Relaxed structures from a DFT study of these cases:
- Re (P63/mmc)
- pseudomorphic Re on Ag(110)

They can include metastable forms and reference structures, such as a clean host or a free molecule. Learned potentials proposed many of the starting structures, and made any amorphous part.

Whole layers (Ag11Re, net moment 1.1 μB), relaxed in PBEsol with the first 3 atoms held:
12
Lattice="2.8668 0 0 0 4.0542 0 0 0 36.1965" pbc="T T F"
Ag 0 0 1.989
Ag 1.433 2.027 3.422
Ag 0 0 4.856
Ag 1.433 2.027 6.29
Ag 0 0 7.725
Ag 1.433 2.027 9.159
Ag 0 0 10.595
Ag 1.433 2.027 12.031
Ag 0 0 13.47
Ag 1.433 2.027 14.87
Ag 2.866 0 16.525
Re 1.433 2.027 17.585

Whole layers (Ag11Re, net moment 1.1 μB), relaxed in rev-vdW-DF2 with the first 3 atoms held:
12
Lattice="2.9051 0 0 0 4.1085 0 0 0 36.6814" pbc="T T F"
Ag 0 0 2.015
Ag 1.453 2.054 3.468
Ag 0 0 4.921
Ag 1.452 2.054 6.375
Ag 2.905 0 7.829
Ag 1.452 2.054 9.284
Ag 2.904 0 10.738
Ag 1.451 2.054 12.194
Ag 2.903 0 13.652
Ag 1.451 2.054 15.07
Ag 2.903 0 16.756
Re 1.45 2.054 17.812

Whole layers (Ag11Re, net moment 2.1 μB), relaxed in RPBE with the first 3 atoms held:
12
Lattice="2.9775 0 0 0 4.2109 0 0 0 37.5954" pbc="T T F"
Ag 0 0 2.066
Ag 1.489 2.105 3.554
Ag 0 0 5.043
Ag 1.489 2.105 6.535
Ag 0 0 8.026
Ag 1.489 2.105 9.518
Ag 0 0 11.009
Ag 1.489 2.105 12.505
Ag 0 0 13.998
Ag 1.489 2.105 15.459
Ag 0 0 17.159
Re 1.489 2.105 18.252

Whole layers (Ag11Re, net moment 2.4 μB), relaxed in r2SCAN+rVV10 with the first 3 atoms held:
12
Lattice="2.8829 0 0 0 4.077 0 0 0 36.4" pbc="T T F"
Ag 0 0 2
Ag 1.441 2.038 3.441
Ag 0 0 4.883
Ag 1.442 2.038 6.329
Ag 0.002 0 7.775
Ag 1.444 2.038 9.217
Ag 0.003 0 10.665
Ag 1.444 2.038 12.107
Ag 0.002 0 13.561
Ag 1.442 2.038 14.976
Ag 0 0 16.543
Re 1.441 2.038 17.774

Whole layers (Ag11Re, net moment 2.5 μB), relaxed in r2SCAN+rVV10 with the first 3 atoms held:
12
Lattice="2.8829 0 0 0 4.077 0 0 0 36.4" pbc="T T F"
Ag 0 0 2
Ag 1.441 2.038 3.441
Ag 0 0 4.883
Ag 1.441 2.038 6.328
Ag 2.882 0 7.773
Ag 1.439 2.038 9.214
Ag 2.88 0 10.662
Ag 1.438 2.038 12.103
Ag 2.879 0 13.557
Ag 1.437 2.038 14.972
Ag 2.879 0 16.539
Re 1.437 2.038 17.77

Whole layers (Ag11Re2, net moment 0.6 μB), relaxed in r2SCAN+rVV10 with the first 3 atoms held:
13
Lattice="2.8829 0 0 0 4.077 0 0 0 36.4" pbc="T T F"
Ag 0 0 2
Ag 1.441 2.038 3.441
Ag 0 0 4.883
Ag 1.443 2.038 6.326
Ag 0.004 0 7.768
Ag 1.447 2.038 9.211
Ag 0.008 0 10.648
Ag 1.452 2.038 12.1
Ag 0.012 0 13.52
Ag 1.46 2.038 15.008
Ag 0.017 0 16.349
Re 1.405 2.039 18.027
Re 0.472 0 19.029

Whole layers (Ag11Re2), relaxed in PBEsol with the first 3 atoms held:
13
Lattice="2.8668 0 0 0 4.0542 0 0 0 36.1965" pbc="T T F"
Ag 0 0 1.989
Ag 1.433 2.027 3.422
Ag 0 0 4.856
Ag 1.433 2.027 6.289
Ag 2.866 0 7.725
Ag 1.432 2.027 9.157
Ag 2.865 0 10.591
Ag 1.431 2.027 12.031
Ag 2.865 0 13.449
Ag 1.433 2.027 14.922
Ag 2.862 0 16.27
Re 1.361 2.027 17.928
Re 0.389 0 18.919

Whole layers (Ag11Re2), relaxed in rev-vdW-DF2 with the first 3 atoms held:
13
Lattice="2.9051 0 0 0 4.1085 0 0 0 36.6814" pbc="T T F"
Ag 0 0 2.015
Ag 1.453 2.054 3.468
Ag 0 0 4.921
Ag 1.452 2.054 6.374
Ag 2.905 0 7.829
Ag 1.451 2.054 9.281
Ag 2.903 0 10.733
Ag 1.451 2.054 12.194
Ag 2.903 0 13.63
Ag 1.452 2.054 15.126
Ag 2.901 0 16.481
Re 1.383 2.054 18.166
Re 0.432 0 19.15

Whole layers (Ag11Re2), relaxed in RPBE with the first 3 atoms held:
13
Lattice="2.9775 0 0 0 4.2109 0 0 0 37.5954" pbc="T T F"
Ag 0 0 2.066
Ag 1.489 2.105 3.554
Ag 0 0 5.043
Ag 1.488 2.105 6.533
Ag 2.976 0 8.025
Ag 1.487 2.105 9.514
Ag 2.975 0 11.004
Ag 1.486 2.105 12.504
Ag 2.974 0 13.974
Ag 1.488 2.105 15.52
Ag 2.974 0 16.888
Re 1.436 2.105 18.634
Re 0.472 0 19.554

Whole layers (Ag11Re2, net moment 0.5 μB), relaxed in r2SCAN+rVV10 with the first 3 atoms held:
13
Lattice="2.8829 0 0 0 4.077 0 0 0 36.4" pbc="T T F"
Ag 0 0 2
Ag 1.441 2.038 3.441
Ag 0 0 4.883
Ag 1.441 2.038 6.326
Ag 0 0 7.773
Ag 1.441 2.038 9.213
Ag 0 0 10.656
Ag 1.442 2.038 12.108
Ag 0 0 13.53
Ag 1.442 2.038 15.03
Ag 2.883 0 16.347
Re 1.44 2.038 18.111
Re 2.882 0 18.997

Whole layers (Ag11Re2), relaxed in r2SCAN+rVV10 with the first 3 atoms held:
13
Lattice="2.8829 0 0 0 4.077 0 0 0 36.4" pbc="T T F"
Ag 0 0 2
Ag 1.441 2.038 3.441
Ag 0 0 4.883
Ag 1.441 2.038 6.325
Ag 0 0 7.768
Ag 1.441 2.038 9.21
Ag 0 0 10.653
Ag 1.441 2.038 12.097
Ag 0 0 13.536
Ag 1.441 2.038 14.973
Ag 0 0 16.41
Re 1.441 2.038 17.853
Re 1.441 0 19.125

Whole layers (Ag11Re2, net moment 0.6 μB), relaxed in r2SCAN+rVV10 with the first 3 atoms held:
13
Lattice="2.8829 0 0 0 4.077 0 0 0 36.4" pbc="T T F"
Ag 0 0 2
Ag 1.441 2.038 3.441
Ag 0 0 4.883
Ag 1.441 2.038 6.328
Ag 0 0 7.773
Ag 1.441 2.038 9.215
Ag 0 0 10.658
Ag 1.441 2.038 12.112
Ag 0 0 13.525
Ag 1.441 2.038 15.052
Ag 0 0 16.317
Re 0 2.038 18.201
Re 1.441 0 18.864

Whole layers (Ag11Re2), relaxed in r2SCAN+rVV10 with the first 3 atoms held:
13
Lattice="2.8829 0 0 0 4.077 0 0 0 36.4" pbc="T T F"
Ag 0 0 2
Ag 1.441 2.038 3.441
Ag 0 0 4.883
Ag 1.441 2.038 6.324
Ag 0 0 7.766
Ag 1.441 2.038 9.208
Ag 0 0 10.646
Ag 1.441 2.038 12.1
Ag 0 0 13.505
Ag 1.441 2.038 15.031
Ag 0 0 16.285
Re 0 2.038 18.098
Re 0 0 19.362

Whole layers (Ag11Re3), relaxed in r2SCAN+rVV10 with the first 3 atoms held:
14
Lattice="2.8829 0 0 0 4.077 0 0 0 36.4" pbc="T T F"
Ag 0 0 2
Ag 1.441 2.038 3.441
Ag 0 0 4.883
Ag 1.441 2.038 6.326
Ag 2.883 0 7.777
Ag 1.441 2.038 9.213
Ag 2.882 0 10.666
Ag 1.441 2.038 12.101
Ag 2.882 0 13.555
Ag 1.441 2.038 14.996
Ag 0 0 16.402
Re 1.442 2.038 17.959
Re 0 0 19.238
Re 1.441 2.038 20.265

Whole layers (Ag11Re3), relaxed in PBEsol with the first 3 atoms held:
14
Lattice="2.8668 0 0 0 4.0542 0 0 0 36.1965" pbc="T T F"
Ag 0 0 1.989
Ag 1.433 2.027 3.422
Ag 0 0 4.856
Ag 1.435 2.027 6.287
Ag 0.003 0 7.73
Ag 1.437 2.027 9.157
Ag 0.005 0 10.601
Ag 1.441 2.027 12.027
Ag 0.01 0 13.473
Ag 1.447 2.027 14.907
Ag 0.015 0 16.317
Re 1.428 2.027 17.837
Re 0.157 0 19.142
Re 1.447 2.027 20.177

Whole layers (Ag11Re3), relaxed in rev-vdW-DF2 with the first 3 atoms held:
14
Lattice="2.9051 0 0 0 4.1085 0 0 0 36.6814" pbc="T T F"
Ag 0 0 2.016
Ag 1.453 2.054 3.468
Ag 0 0 4.921
Ag 1.451 2.054 6.373
Ag 2.903 0 7.834
Ag 1.448 2.054 9.281
Ag 2.899 0 10.744
Ag 1.446 2.054 12.19
Ag 2.897 0 13.653
Ag 1.446 2.054 15.108
Ag 2.897 0 16.53
Re 1.421 2.054 18.068
Re 0.17 0 19.377
Re 1.431 2.054 20.41

Whole layers (Ag11Re3), relaxed in RPBE with the first 3 atoms held:
14
Lattice="2.9775 0 0 0 4.2109 0 0 0 37.5954" pbc="T T F"
Ag 0 0 2.066
Ag 1.489 2.105 3.554
Ag 0 0 5.043
Ag 1.49 2.105 6.532
Ag 0.003 0 8.03
Ag 1.491 2.105 9.513
Ag 0.004 0 11.015
Ag 1.495 2.105 12.496
Ag 0.006 0 13.998
Ag 1.5 2.105 15.49
Ag 0.012 0 16.944
Re 1.483 2.105 18.498
Re 0.229 0 19.813
Re 1.472 2.105 20.815

Whole layers (Ag11Re3), relaxed in r2SCAN+rVV10 with the first 3 atoms held:
14
Lattice="2.8829 0 0 0 4.077 0 0 0 36.4" pbc="T T F"
Ag 0 0 2
Ag 1.441 2.038 3.441
Ag 0 0 4.883
Ag 1.441 2.038 6.326
Ag 0 0 7.776
Ag 1.441 2.038 9.213
Ag 2.882 0 10.665
Ag 1.442 2.038 12.101
Ag 0 0 13.553
Ag 1.446 2.038 14.996
Ag 0.005 0 16.406
Re 1.426 2.038 17.948
Re 0.197 0 19.243
Re 1.449 2.038 20.276

Whole layers (Ag11Re3), relaxed in r2SCAN+rVV10 with the first 3 atoms held:
14
Lattice="2.8829 0 0 0 4.077 0 0 0 36.4" pbc="T T F"
Ag 0 0 2
Ag 1.441 2.038 3.441
Ag 0 0 4.883
Ag 1.441 2.038 6.327
Ag 0 0 7.771
Ag 1.441 2.038 9.213
Ag 0 0 10.66
Ag 1.441 2.038 12.102
Ag 0 0 13.548
Ag 1.441 2.038 14.986
Ag 0 0 16.449
Re 1.441 2.038 17.875
Re 1.441 0 19.323
Re 1.441 2.038 20.567

Whole layers (Ag11Re3), relaxed in r2SCAN+rVV10 with the first 3 atoms held:
14
Lattice="2.8829 0 0 0 4.077 0 0 0 36.4" pbc="T T F"
Ag 0 0 2
Ag 1.441 2.038 3.441
Ag 0 0 4.883
Ag 1.444 2.038 6.326
Ag 0.004 0 7.776
Ag 1.449 2.038 9.213
Ag 0.01 0 10.665
Ag 1.452 2.038 12.101
Ag 0.013 0 13.553
Ag 1.452 2.038 14.996
Ag 0.01 0 16.406
Re 1.472 2.038 17.948
Re 2.701 0 19.243
Re 1.45 2.038 20.276

Whole layers (Ag11Re3), relaxed in r2SCAN+rVV10 with the first 3 atoms held:
14
Lattice="2.8829 0 0 0 4.077 0 0 0 36.4" pbc="T T F"
Ag 0 0 2
Ag 1.441 2.038 3.441
Ag 0 0 4.883
Ag 1.441 2.038 6.323
Ag 0 0 7.769
Ag 1.441 2.038 9.206
Ag 0 0 10.647
Ag 1.441 2.038 12.096
Ag 0 0 13.506
Ag 1.441 2.038 15.03
Ag 0 0 16.302
Re 0 2.038 18.108
Re 1.441 0 18.941
Re 1.441 2.038 20.345

Whole layers (Ag11Re3), relaxed in r2SCAN+rVV10 with the first 3 atoms held:
14
Lattice="2.8829 0 0 0 4.077 0 0 0 36.4" pbc="T T F"
Ag 0 0 2
Ag 1.441 2.038 3.441
Ag 0 0 4.883
Ag 1.441 2.038 6.324
Ag 0 0 7.77
Ag 1.441 2.038 9.211
Ag 0 0 10.651
Ag 1.441 2.038 12.106
Ag 0 0 13.508
Ag 1.441 2.038 15.053
Ag 0 0 16.288
Re 0 2.038 18.06
Re 0 0 19.543
Re 1.441 2.038 20.302

Whole layers (Ag11Re3), relaxed in r2SCAN+rVV10 with the first 3 atoms held:
14
Lattice="2.8829 0 0 0 4.077 0 0 0 36.4" pbc="T T F"
Ag 0 0 2
Ag 1.441 2.038 3.441
Ag 0 0 4.883
Ag 1.441 2.038 6.326
Ag 0 0 7.769
Ag 1.441 2.038 9.212
Ag 0 0 10.651
Ag 1.441 2.038 12.105
Ag 0 0 13.51
Ag 1.441 2.038 15.037
Ag 0 0 16.3
Re 0 2.038 18.064
Re 0 0 19.5
Re 0 2.038 20.747

Whole layers (Ag11Re, net moment 1 μB), relaxed in r2SCAN+rVV10 with the first 3 atoms held:
12
Lattice="2.8829 0 0 0 4.077 0 0 0 36.4" pbc="T T F"
Ag 0 0 2
Ag 1.441 2.038 3.441
Ag 0 0 4.883
Ag 1.441 2.038 6.322
Ag 0 0 7.775
Ag 1.441 2.038 9.208
Ag 0 0 10.665
Ag 1.441 2.038 12.092
Ag 0 0 13.558
Ag 1.441 2.038 14.986
Re 0 0 16.436
Ag 1.441 2.038 17.753

Whole layers (Ag11Re, net moment 0.6 μB), relaxed in PBEsol with the first 3 atoms held:
12
Lattice="2.8668 0 0 0 4.0542 0 0 0 36.1965" pbc="T T F"
Ag 0 0 1.989
Ag 1.433 2.027 3.422
Ag 0 0 4.856
Ag 1.433 2.027 6.285
Ag 0 0 7.728
Ag 1.433 2.027 9.152
Ag 0 0 10.6
Ag 1.433 2.027 12.017
Ag 0 0 13.479
Ag 1.433 2.027 14.881
Re 0 0 16.334
Ag 1.433 2.027 17.617

Whole layers (Ag11Re, net moment 0.7 μB), relaxed in rev-vdW-DF2 with the first 3 atoms held:
12
Lattice="2.9051 0 0 0 4.1085 0 0 0 36.6814" pbc="T T F"
Ag 0 0 2.015
Ag 1.453 2.054 3.468
Ag 0 0 4.921
Ag 1.453 2.054 6.37
Ag 0 0 7.836
Ag 1.453 2.054 9.278
Ag 0 0 10.749
Ag 1.453 2.054 12.185
Ag 0 0 13.668
Ag 1.453 2.054 15.091
Re 0 0 16.547
Ag 1.453 2.054 17.86

Whole layers (Ag11Re, net moment 1.1 μB), relaxed in RPBE with the first 3 atoms held:
12
Lattice="2.9775 0 0 0 4.2109 0 0 0 37.5954" pbc="T T F"
Ag 0 0 2.066
Ag 1.489 2.105 3.554
Ag 0 0 5.043
Ag 1.489 2.105 6.529
Ag 0 0 8.032
Ag 1.489 2.105 9.509
Ag 0 0 11.021
Ag 1.489 2.105 12.488
Ag 0 0 14.016
Ag 1.489 2.105 15.475
Re 0 0 16.92
Ag 1.489 2.105 18.273
